Relaxed surfaces of SnCaPb2Po2Te2 (Pmmm)

Miller indices refer to the conventional cell with roughly a = 6.5 Å, b = 6.5 Å, c = 6.5 Å. A slab's termination, or an adsorbate's site, needn't be the most stable one. Unless it was free, the lattice is the bulk crystal's, which may come from another functional.

A (010) slab (2 Ca, 4 Pb, 4 Po, 2 Sn and 4 Te atoms), relaxed in r2SCAN+rVV10 with the first 8 atoms held:
16
Lattice="6.4926 0 0 0 6.4902 0 0 0 24.771" pbc="T T F"
Sn 0 0 10.76
Po 3.246 0 10.76
Po 0 3.245 10.76
Pb 3.246 3.245 10.76
Te 0 0 14.011
Ca 3.246 0 14.011
Pb 0 3.245 14.011
Te 3.246 3.245 14.011
Te 3.246 3.245 7.511
Te 0 0 7.646
Ca 3.246 0 7.639
Pb 0 3.245 7.658
Sn 0 0 16.971
Pb 3.246 3.245 17.06
Po 3.246 0 17.25
Po 0 3.245 17.221

A (001) slab (2 Ca, 4 Pb, 4 Po, 2 Sn and 4 Te atoms), relaxed in r2SCAN+rVV10 with the first 8 atoms held:
16
Lattice="6.5007 0 0 0 6.4926 0 0 0 24.7554" pbc="T T F"
Sn 0 0 10.755
Te 3.25 0 10.755
Po 0 3.246 10.755
Ca 3.25 3.246 10.755
Po 0 0 14
Pb 3.25 0 14
Pb 0 3.246 14
Te 3.25 3.246 14
Te 3.25 3.246 7.614
Po 0 0 7.662
Pb 3.25 0 7.734
Pb 0 3.246 7.656
Sn 0 0 17.019
Ca 3.25 3.246 17.049
Te 3.25 0 17.157
Po 0 3.246 17.266

A (100) slab (2 Ca, 4 Pb, 4 Po, 2 Sn and 4 Te atoms), relaxed in r2SCAN+rVV10 with the first 8 atoms held:
16
Lattice="6.5007 0 0 0 6.4902 0 0 0 24.7589" pbc="T T F"
Po 0 0 10.756
Ca 3.25 0 10.756
Pb 0 3.245 10.756
Te 3.25 3.245 10.756
Sn 0 0 14.003
Te 3.25 0 14.003
Po 0 3.245 14.003
Pb 3.25 3.245 14.003
Te 3.25 0 7.638
Po 0 3.245 7.563
Sn 0 0 7.722
Pb 3.25 3.245 7.714
Ca 3.25 0 17.042
Pb 0 3.245 17.089
Po 0 0 17.189
Te 3.25 3.245 17.212

A (120) slab (4 Ca, 8 Pb, 8 Po, 4 Sn and 8 Te atoms), relaxed in r2SCAN+rVV10 with the first 16 atoms held:
32
Lattice="6.4902 0 0 0 14.5215 0 0 0 25.1926" pbc="T T F"
Te 0 1.455 10.416
Pb 3.245 1.455 10.416
Sn 0 8.716 10.416
Po 3.245 8.716 10.416
Po 0 5.813 11.87
Pb 3.245 5.813 11.87
Ca 0 13.074 11.87
Te 3.245 13.074 11.87
Sn 0 2.91 13.323
Po 3.245 2.91 13.323
Te 0 10.171 13.323
Pb 3.245 10.171 13.323
Po 0 0.007 14.776
Pb 3.245 0.007 14.776
Ca 0 7.268 14.776
Te 3.245 7.268 14.776
Po 3.245 0.201 7.518
Pb 3.245 7.128 7.785
Te 0 7.282 7.784
Sn 0 14.46 7.876
Po 0 11.66 8.91
Te 3.245 4.346 8.969
Pb 3.245 11.996 8.995
Ca 0 4.461 9.055
Te 0 4.338 16.052
Sn 0 11.218 16.115
Pb 3.245 4.129 16.189
Po 3.245 11.609 16.274
Ca 0 1.629 17.379
Pb 3.245 8.754 17.39
Te 3.245 1.397 17.663
Po 0 8.662 17.677
